Relaxed surfaces of CuHg2Te3 (Imm2)

Miller indices refer to the conventional cell with roughly a = 4.5 Å, b = 13.5 Å, c = 6.4 Å. A slab's termination, or an adsorbate's site, needn't be the most stable one. Unless it was free, the lattice is the bulk crystal's, which may come from another functional.

A (100) slab with H added as an adsorbate (4 Cu, 1 H, 8 Hg and 12 Te atoms), relaxed in r2SCAN with the first 12 atoms held:
25
Lattice="6.3196 0 0 0 13.4107 0 0 0 20.9077" pbc="T T F"
Te 1.393 2.097 5.6
Te 1.393 11.314 5.6
Te 1.98 6.705 5.752
Cu 0.355 0 6.443
Hg 0.399 4.569 6.48
Hg 0.399 8.842 6.48
Hg 3.114 2.203 7.761
Hg 3.114 11.208 7.761
Cu 3.085 6.705 8.045
Te 4.886 0 8.192
Te 4.581 4.614 8.216
Te 4.581 8.797 8.216
Te 1.507 2.055 10.224
Te 1.349 11.256 10.183
Te 1.792 6.613 10.268
Cu 6.248 0.007 10.376
Hg 6.3 8.727 10.542
Hg 6.264 4.442 10.608
Hg 3.407 11.828 11.8
Hg 3.604 2.323 11.984
Cu 3.552 6.416 12.02
Te 4.34 8.762 12.617
Te 5.241 0.104 12.73
Te 4.861 4.57 13.015
H 5.464 8.582 13.838

A (100) slab with H added as an adsorbate (4 Cu, 1 H, 8 Hg and 12 Te atoms), relaxed in r2SCAN with the first 12 atoms held:
25
Lattice="6.3196 0 0 0 13.4107 0 0 0 20.9077" pbc="T T F"
Te 1.393 2.097 5.6
Te 1.393 11.314 5.6
Te 1.98 6.705 5.752
Cu 0.355 0 6.443
Hg 0.399 4.569 6.48
Hg 0.399 8.842 6.48
Hg 3.114 2.203 7.761
Hg 3.114 11.208 7.761
Cu 3.085 6.705 8.045
Te 4.886 0 8.192
Te 4.581 4.614 8.216
Te 4.581 8.797 8.216
Te 1.463 2.057 10.23
Te 1.717 6.751 10.215
Te 1.488 11.321 10.221
Cu 6.255 13.377 10.367
Hg 0.016 4.508 10.498
Hg 6.259 8.948 10.627
H 3.299 5.156 11.847
Hg 3.616 1.923 11.919
Cu 3.514 6.759 11.954
Hg 3.607 11.082 11.972
Te 5.214 13.274 12.696
Te 4.669 4.517 12.833
Te 4.728 8.715 12.931

A (100) slab with S added as an adsorbate (4 Cu, 8 Hg, 1 S and 12 Te atoms), relaxed in r2SCAN with the first 12 atoms held:
25
Lattice="6.3196 0 0 0 13.4107 0 0 0 20.9077" pbc="T T F"
Te 1.393 2.097 5.6
Te 1.393 11.314 5.6
Te 1.98 6.705 5.752
Cu 0.355 0 6.443
Hg 0.399 4.569 6.48
Hg 0.399 8.842 6.48
Hg 3.114 2.203 7.761
Hg 3.114 11.208 7.761
Cu 3.085 6.705 8.045
Te 4.886 0 8.192
Te 4.581 4.614 8.216
Te 4.581 8.797 8.216
Te 1.256 2.13 10.076
Te 1.793 6.905 10.245
Te 1.469 11.422 10.202
Cu 6.161 0.004 10.394
Hg 0.003 4.7 10.491
Hg 6.254 9.094 10.55
Hg 3.238 1.371 11.666
Hg 3.557 11.104 11.967
Cu 3.515 6.691 12.122
S 2.933 4.606 12.372
Te 5.154 13.327 12.76
Te 4.718 8.766 12.864
Te 5.171 4.967 13.082

A (100) slab with S added as an adsorbate (4 Cu, 8 Hg, 1 S and 12 Te atoms), relaxed in r2SCAN with the first 12 atoms held:
25
Lattice="6.3196 0 0 0 13.4107 0 0 0 20.9077" pbc="T T F"
Te 1.393 2.097 5.6
Te 1.393 11.314 5.6
Te 1.98 6.705 5.752
Cu 0.355 0 6.443
Hg 0.399 4.569 6.48
Hg 0.399 8.842 6.48
Hg 3.114 2.203 7.761
Hg 3.114 11.208 7.761
Cu 3.085 6.705 8.045
Te 4.886 0 8.192
Te 4.581 4.614 8.216
Te 4.581 8.797 8.216
Te 1.325 2.123 10.124
Te 1.325 11.288 10.124
Te 1.821 6.705 10.342
Cu 6.218 0 10.377
Hg 6.268 4.61 10.596
Hg 6.268 8.8 10.596
Hg 3.379 1.711 11.778
Hg 3.379 11.7 11.778
Cu 3.517 6.705 12.206
Te 5.229 0 12.778
Te 4.524 4.408 12.793
Te 4.524 9.002 12.793
S 4.999 6.705 13.814

A (100) slab (4 Cu, 8 Hg and 12 Te atoms), relaxed in r2SCAN with the first 12 atoms held:
24
Lattice="6.3196 0 0 0 13.4107 0 0 0 20.9077" pbc="T T F"
Te 1.393 2.097 5.6
Te 1.393 11.314 5.6
Te 1.98 6.705 5.752
Cu 0.355 0 6.443
Hg 0.399 4.569 6.48
Hg 0.399 8.842 6.48
Hg 3.114 2.203 7.761
Hg 3.114 11.208 7.761
Cu 3.085 6.705 8.045
Te 4.886 0 8.192
Te 4.581 4.614 8.216
Te 4.581 8.797 8.216
Te 1.419 2.092 10.19
Te 1.73 6.718 10.22
Te 1.419 11.327 10.188
Cu 6.235 0.001 10.376
Hg 6.29 4.517 10.644
Hg 6.274 8.914 10.642
Hg 3.559 2.144 11.915
Hg 3.546 11.278 11.933
Cu 3.521 6.716 11.97
Te 5.133 0.005 12.668
Te 4.564 4.613 12.803
Te 4.568 8.812 12.812
